Relaxed surfaces of PbBa2InTi2Nb2O12 (P-4m2)

Miller indices refer to the conventional cell with roughly a = 5.7 Å, c = 8.0 Å. A slab's termination, or an adsorbate's site, needn't be the most stable one. Unless it was free, the lattice is the bulk crystal's, which may come from another functional.

A (001) slab (4 Ba, 2 In, 4 Nb, 24 O, 2 Pb and 4 Ti atoms), relaxed in r2SCAN with the first 20 atoms held:
40
Lattice="5.6903 0 0 0 5.6903 0 0 0 29.9033" pbc="T T F"
Pb 0 0 11.927
O 2.845 0 11.911
O 0 2.845 11.943
Ba 2.845 2.845 11.927
O 1.397 1.405 13.89
O 4.293 1.405 13.89
Ti 0 2.845 13.908
O 1.397 4.286 13.89
O 4.293 4.286 13.89
Nb 2.845 0 13.963
Ba 0 0 15.947
O 2.845 0 15.94
In 2.845 2.845 15.947
O 0 2.845 15.953
Nb 0 2.845 17.93
Ti 2.845 0 17.985
O 1.405 1.397 18.003
O 4.286 1.397 18.003
O 1.405 4.293 18.003
O 4.286 4.293 18.003
In 2.559 3.194 7.512
Ba 5.537 0.113 7.868
O 0.272 3.013 7.979
O 2.695 5.423 8.028
Ti 2.717 0.019 9.846
O 4.276 1.447 9.815
O 1.379 1.372 9.927
Nb 5.633 2.901 9.855
O 4.318 4.313 9.929
O 1.399 4.298 10.082
O 2.845 0 20.015
Ba 2.845 2.845 19.97
O 5.69 2.846 20.029
Pb 0.002 5.689 20.172
Nb 2.846 0 21.897
Ti 0.001 2.844 21.866
O 1.414 1.414 21.984
O 4.275 1.415 21.984
O 1.415 4.278 21.984
O 4.274 4.278 21.985

A (102) slab (8 Ba, 4 In, 8 Nb, 48 O, 4 Pb and 8 Ti atoms), relaxed in r2SCAN with the first 24 atoms held:
80
Lattice="5.6903 0 0 0 13.9343 0 0 0 29.005" pbc="T T F"
O 1.405 4.631 12.795
O 4.286 4.631 12.795
O 1.397 11.646 12.876
O 4.293 11.646 12.876
O 2.845 0.001 13.682
Nb 0 3.491 13.691
Ba 0 6.959 13.669
O 2.845 6.963 13.674
Ti 0 10.459 13.692
Pb 0 13.926 13.669
O 1.405 2.266 14.467
O 4.286 2.266 14.467
O 1.397 9.293 14.538
O 4.293 9.293 14.538
Ti 2.845 1.135 15.288
O 0 4.631 15.305
In 2.845 4.635 15.311
Nb 2.845 8.104 15.289
O 0 11.593 15.298
Ba 2.845 11.602 15.311
O 1.405 13.918 16.079
O 4.286 13.918 16.079
O 1.397 6.998 16.159
O 4.293 6.998 16.159
O 2.843 4.294 7.511
In 2.204 13.468 7.605
O 2.502 11.252 7.68
Ba 2.829 6.743 8.576
Nb 2.863 3.228 8.949
O 5.638 6.805 8.855
O 0.251 13.698 8.936
Ti 2.781 10.301 9.11
O 4.283 9.232 9.348
O 4.367 2.245 9.448
O 1.373 9.172 9.441
O 1.351 2.29 9.51
Ti 0.025 0.933 10.209
O 2.87 4.578 10.292
Nb 5.663 7.972 10.277
Ba 5.66 11.531 10.422
O 2.823 11.638 10.399
Pb 0.004 4.47 10.643
O 1.391 6.869 11.181
O 4.208 6.911 11.182
O 4.309 13.923 11.25
O 1.397 0.036 11.353
O 5.683 2.421 11.981
O 5.632 9.273 12.038
Nb 2.837 12.796 12.046
Ba 2.852 2.262 12.105
Ti 2.838 5.848 12.076
In 2.918 9.229 12.124
Pb 0.159 9.369 16.729
Ba 5.672 2.342 16.88
Ti 5.66 5.748 16.876
Nb 5.682 12.778 16.912
O 2.864 2.321 17.024
O 2.732 9.272 16.961
O 1.424 4.646 17.803
O 4.368 4.638 17.759
O 1.356 11.56 17.774
O 4.245 11.622 17.79
Ba 2.804 6.973 18.49
O 0.038 0.024 18.596
Nb 2.782 3.519 18.654
O 5.652 6.845 18.734
Ti 2.834 10.608 18.706
In 2.865 13.826 18.811
O 4.371 2.503 19.546
O 1.47 2.439 19.589
O 1.456 9.307 19.612
O 4.188 9.35 19.559
Ti 0.028 1.289 19.966
O 3.088 4.866 20.023
Nb 5.643 8.263 19.994
O 2.778 11.702 20.089
Pb 5.314 4.748 20.236
Ba 5.686 11.854 20.427
O 5.671 0.284 21.347
O 5.552 7.448 21.553

A (100) slab (4 Ba, 2 In, 4 Nb, 24 O, 2 Pb and 4 Ti atoms), relaxed in r2SCAN with the first 16 atoms held:
40
Lattice="5.6903 0 0 0 8.0402 0 0 0 27.1883" pbc="T T F"
Ba 2.845 0 12.15
Nb 0 2.036 12.15
O 0 4.013 12.15
In 2.845 4.02 12.15
Ti 0 6.058 12.15
O 0 8.024 12.15
O 1.405 1.964 13.598
O 4.286 1.964 13.598
O 1.397 6.077 13.59
O 4.293 6.077 13.59
Pb 0 0 14.995
O 2.845 0.016 14.995
Ti 2.845 1.982 14.995
Ba 0 4.02 14.995
O 2.845 4.027 14.995
Nb 2.845 6.004 14.995
O 1.377 6.013 7.96
O 4.313 6.013 7.96
O 2.845 3.68 8.89
Nb 2.845 6.205 9.019
O 2.845 0.14 9.07
Ba 0 4.099 9.173
Pb 0 7.588 9.155
Ti 2.845 2.019 9.576
O 1.376 6.124 10.631
O 4.315 6.124 10.631
O 1.384 1.975 10.651
O 4.306 1.975 10.651
O 1.365 1.88 16.36
O 4.325 1.88 16.36
O 1.411 6.113 16.424
O 4.279 6.113 16.424
Ti 0 6.052 17.572
O 0 4.145 17.906
Ba 2.845 0.18 17.972
Nb 0 2.247 17.972
O 0 7.703 18.231
O 1.433 2.064 19.133
O 4.258 2.064 19.133
In 2.845 3.706 19.493
